Relaxed crystal structures

SrLaGa4 (P6/mmm), relaxed in r2SCAN:
{"group": "P6/mmm", "cell": {"a": 4.315, "c": 9.22}, "sites": [["Sr", "1a", 0, 0, 0], ["La", "1b", 0, 0, 0.5], ["Ga", "4h", "1/3", "2/3", 0.2634]]}

La4N (Pm-3m), relaxed in r2SCAN:
{"group": "Pm-3m", "cell": {"a": 5.255}, "sites": [["La", "1a", 0, 0, 0], ["La", "3c", 0, 0.5, 0.5], ["N", "1b", 0.5, 0.5, 0.5]]}

SrLaGa4 (P6/mmm), relaxed in revTPSS:
{"group": "P6/mmm", "cell": {"a": 4.308, "c": 9.05}, "sites": [["Sr", "1a", 0, 0, 0], ["La", "1b", 0, 0, 0.5], ["Ga", "4h", "1/3", "2/3", 0.266]]}
